Relaxed structures from a DFT study of gaseous MoCp2F2; name: bis(cyclopentadienyl)difluoromolybdenum

They can include metastable forms and fragments. An ion may have rearranged or come apart. Learned potentials proposed many of the starting structures.

The neutral form of MoCp2F2 (10 C, 2 F, 10 H and 1 Mo atoms, singlet), relaxed in ωB97X-D3(BJ):
23
pbc="F F F"
Mo -0.002 -0.017 -0.448
C 0.243 1.384 1.279
C -0.855 1.87 0.49
C -0.299 2.29 -0.75
C 1.086 2.041 -0.742
C 1.448 1.456 0.503
H 0.186 1.1 2.324
H -1.893 1.973 0.799
H -0.87 2.61 -1.619
H 1.743 2.14 -1.605
H 2.454 1.192 0.823
C -1.088 -2.093 -0.576
C -1.446 -1.412 0.621
C -0.237 -1.28 1.384
C 0.858 -1.826 0.633
C 0.297 -2.342 -0.569
H -1.747 -2.26 -1.425
H -2.45 -1.125 0.923
H -0.177 -0.915 2.404
H 1.897 -1.904 0.945
H 0.866 -2.729 -1.412
F -1.226 0.143 -1.995
F 1.211 -0.297 -1.988

The cation of MoCp2F2 (10 C, 2 F, 10 H and 1 Mo atoms, charge +1, doublet), relaxed in ωB97X-D3(BJ):
23
pbc="F F F"
Mo -0.143 -0.006 -0.515
C 0.688 1.303 1.186
C -0.506 1.915 0.705
C -0.252 2.353 -0.627
C 1.06 1.978 -0.977
C 1.645 1.298 0.129
H 0.847 0.917 2.192
H -1.435 2.056 1.258
H -0.985 2.803 -1.296
H 1.51 2.089 -1.963
H 2.653 0.884 0.165
C -0.819 -2.184 -0.697
C -1.61 -1.609 0.339
C -0.743 -1.234 1.385
C 0.594 -1.618 1.014
C 0.536 -2.226 -0.256
H -1.181 -2.499 -1.675
H -2.68 -1.408 0.285
H -1.038 -0.752 2.317
H 1.493 -1.479 1.614
H 1.385 -2.574 -0.844
F -1.712 0.34 -1.545
F 0.693 -0.348 -2.195

The anion of MoCp2F2 (10 C, 2 F, 10 H and 1 Mo atoms, charge -1, quartet), relaxed in ωB97X-D3(BJ):
23
pbc="F F F"
Mo 0.823 0.106 0.972
C -2.602 -0.347 -0.586
C -1.951 -1.554 -1.018
C -1.113 -1.99 0.003
C -1.194 -1.046 1.094
C -2.161 -0.047 0.698
H -3.297 0.251 -1.184
H -2.069 -2.026 -1.999
H -0.482 -2.882 -0.002
H -0.975 -1.301 2.136
H -2.469 0.799 1.317
C 2.678 0.735 -0.322
C 2.016 1.926 0.089
C 0.712 1.933 -0.491
C 0.568 0.728 -1.238
C 1.789 -0.002 -1.161
H 3.676 0.421 -0.014
H 2.418 2.678 0.768
H -0.057 2.692 -0.346
H -0.344 0.393 -1.732
H 1.983 -0.974 -1.614
F 1.673 -1.42 1.908
F 0.379 0.927 2.72
